Relaxed structures from a DFT study of Ti on Ag's site in Ag (Fm-3m)

They can include metastable forms and reference structures, such as a clean host or a free molecule. Learned potentials proposed many of the starting structures, and made any amorphous part.

A periodic cell (Ag215Ti, net moment 2 μB), relaxed in r2SCAN:
216
Lattice="0 12.314 12.314 12.314 0 12.314 12.314 12.314 0" pbc="T T T"
Ti 0 0 0
Ag 2.049 2.049 0
Ag 4.108 4.108 0
Ag 6.157 6.157 0
Ag 8.206 8.206 0
Ag 10.264 10.264 0
Ag 2.049 0 2.049
Ag 0 2.049 2.049
Ag 12.314 10.264 2.049
Ag 10.264 12.314 2.049
Ag 4.107 2.054 2.054
Ag 2.054 4.107 2.054
Ag 6.158 4.105 2.052
Ag 4.105 6.158 2.052
Ag 8.209 6.156 2.052
Ag 6.156 8.209 2.052
Ag 10.26 8.207 2.054
Ag 8.207 10.26 2.054
Ag 4.108 0 4.108
Ag 2.054 2.054 4.107
Ag 6.158 2.052 4.105
Ag 0 4.108 4.108
Ag 4.106 4.106 4.106
Ag 8.21 4.104 4.104
Ag 2.052 6.158 4.105
Ag 6.157 6.157 4.105
Ag 10.262 6.156 4.105
Ag 4.104 8.21 4.104
Ag 8.208 8.208 4.106
Ag 12.314 8.206 4.108
Ag 6.156 10.262 4.105
Ag 10.26 10.26 4.107
Ag 14.368 10.26 4.107
Ag 8.206 12.314 4.108
Ag 12.314 12.314 4.101
Ag 10.26 14.368 4.107
Ag 6.157 0 6.157
Ag 4.105 2.052 6.158
Ag 8.209 2.052 6.156
Ag 2.052 4.105 6.158
Ag 6.157 4.105 6.157
Ag 10.262 4.105 6.156
Ag 0 6.157 6.157
Ag 4.105 6.157 6.157
Ag 8.209 6.157 6.157
Ag 12.314 6.157 6.157
Ag 2.052 8.209 6.156
Ag 6.157 8.209 6.157
Ag 10.262 8.209 6.158
Ag 14.366 8.209 6.158
Ag 4.105 10.262 6.156
Ag 8.209 10.262 6.158
Ag 12.314 10.262 6.156
Ag 16.419 10.262 6.158
Ag 6.157 12.314 6.157
Ag 10.262 12.314 6.156
Ag 14.366 12.314 6.156
Ag 8.209 14.366 6.158
Ag 12.314 14.366 6.156
Ag 10.262 16.419 6.158
Ag 8.206 0 8.206
Ag 6.156 2.052 8.209
Ag 10.26 2.054 8.207
Ag 4.104 4.104 8.21
Ag 8.208 4.106 8.208
Ag 12.314 4.108 8.206
Ag 2.052 6.156 8.209
Ag 6.157 6.157 8.209
Ag 10.262 6.158 8.209
Ag 14.366 6.158 8.209
Ag 0 8.206 8.206
Ag 4.106 8.208 8.208
Ag 8.21 8.21 8.21
Ag 12.314 8.21 8.21
Ag 16.418 8.21 8.21
Ag 2.054 10.26 8.207
Ag 6.158 10.262 8.209
Ag 10.262 10.262 8.21
Ag 14.366 10.262 8.21
Ag 18.47 10.262 8.209
Ag 4.108 12.314 8.206
Ag 8.21 12.314 8.21
Ag 12.314 12.314 8.208
Ag 16.418 12.314 8.21
Ag 6.158 14.366 8.209
Ag 10.262 14.366 8.21
Ag 14.366 14.366 8.21
Ag 8.21 16.418 8.21
Ag 12.314 16.418 8.21
Ag 10.262 18.47 8.209
Ag 10.264 0 10.264
Ag 12.314 2.049 10.264
Ag 8.207 2.054 10.26
Ag 6.156 4.105 10.262
Ag 10.26 4.107 10.26
Ag 14.368 4.107 10.26
Ag 4.105 6.156 10.262
Ag 8.209 6.158 10.262
Ag 12.314 6.156 10.262
Ag 16.419 6.158 10.262
Ag 2.054 8.207 10.26
Ag 6.158 8.209 10.262
Ag 10.262 8.21 10.262
Ag 14.366 8.21 10.262
Ag 18.47 8.209 10.262
Ag 0 10.264 10.264
Ag 4.107 10.26 10.26
Ag 8.21 10.262 10.262
Ag 12.314 10.262 10.262
Ag 16.418 10.262 10.262
Ag 20.521 10.26 10.26
Ag 2.049 12.314 10.264
Ag 6.156 12.314 10.262
Ag 10.262 12.314 10.262
Ag 14.366 12.314 10.262
Ag 18.472 12.314 10.262
Ag 4.107 14.368 10.26
Ag 8.21 14.366 10.262
Ag 12.314 14.366 10.262
Ag 16.418 14.366 10.262
Ag 6.158 16.419 10.262
Ag 10.262 16.418 10.262
Ag 14.366 16.418 10.262
Ag 8.209 18.47 10.262
Ag 12.314 18.472 10.262
Ag 10.26 20.521 10.26
Ag 10.264 2.049 12.314
Ag 8.206 4.108 12.314
Ag 12.314 4.101 12.314
Ag 6.157 6.157 12.314
Ag 10.262 6.156 12.314
Ag 14.366 6.156 12.314
Ag 4.108 8.206 12.314
Ag 8.21 8.21 12.314
Ag 12.314 8.208 12.314
Ag 16.418 8.21 12.314
Ag 2.049 10.264 12.314
Ag 6.156 10.262 12.314
Ag 10.262 10.262 12.314
Ag 14.366 10.262 12.314
Ag 18.472 10.262 12.314
Ag 4.101 12.314 12.314
Ag 8.208 12.314 12.314
Ag 12.314 12.314 12.314
Ag 16.42 12.314 12.314
Ag 20.527 12.314 12.314
Ag 6.156 14.366 12.314
Ag 10.262 14.366 12.314
Ag 14.366 14.366 12.314
Ag 18.472 14.366 12.314
Ag 8.21 16.418 12.314
Ag 12.314 16.42 12.314
Ag 16.418 16.418 12.314
Ag 10.262 18.472 12.314
Ag 14.366 18.472 12.314
Ag 12.314 20.527 12.314
Ag 10.26 4.107 14.368
Ag 8.209 6.158 14.366
Ag 12.314 6.156 14.366
Ag 6.158 8.209 14.366
Ag 10.262 8.21 14.366
Ag 14.366 8.21 14.366
Ag 4.107 10.26 14.368
Ag 8.21 10.262 14.366
Ag 12.314 10.262 14.366
Ag 16.418 10.262 14.366
Ag 6.156 12.314 14.366
Ag 10.262 12.314 14.366
Ag 14.366 12.314 14.366
Ag 18.472 12.314 14.366
Ag 8.21 14.366 14.366
Ag 12.314 14.366 14.366
Ag 16.418 14.366 14.366
Ag 20.521 14.368 14.368
Ag 10.262 16.418 14.366
Ag 14.366 16.418 14.366
Ag 18.47 16.419 14.366
Ag 12.314 18.472 14.366
Ag 16.419 18.47 14.366
Ag 14.368 20.521 14.368
Ag 10.262 6.158 16.419
Ag 8.21 8.21 16.418
Ag 12.314 8.21 16.418
Ag 6.158 10.262 16.419
Ag 10.262 10.262 16.418
Ag 14.366 10.262 16.418
Ag 8.21 12.314 16.418
Ag 12.314 12.314 16.42
Ag 16.418 12.314 16.418
Ag 10.262 14.366 16.418
Ag 14.366 14.366 16.418
Ag 18.47 14.366 16.419
Ag 12.314 16.418 16.418
Ag 16.418 16.418 16.418
Ag 20.522 16.42 16.42
Ag 14.366 18.47 16.419
Ag 18.471 18.471 16.419
Ag 16.42 20.522 16.42
Ag 10.262 8.209 18.47
Ag 8.209 10.262 18.47
Ag 12.314 10.262 18.472
Ag 10.262 12.314 18.472
Ag 14.366 12.314 18.472
Ag 12.314 14.366 18.472
Ag 16.419 14.366 18.47
Ag 14.366 16.419 18.47
Ag 18.471 16.419 18.471
Ag 16.419 18.471 18.471
Ag 20.523 18.471 18.471
Ag 18.471 20.523 18.471
Ag 10.26 10.26 20.521
Ag 12.314 12.314 20.527
Ag 14.368 14.368 20.521
Ag 16.42 16.42 20.522
Ag 18.471 18.471 20.523
Ag 20.522 20.522 20.522
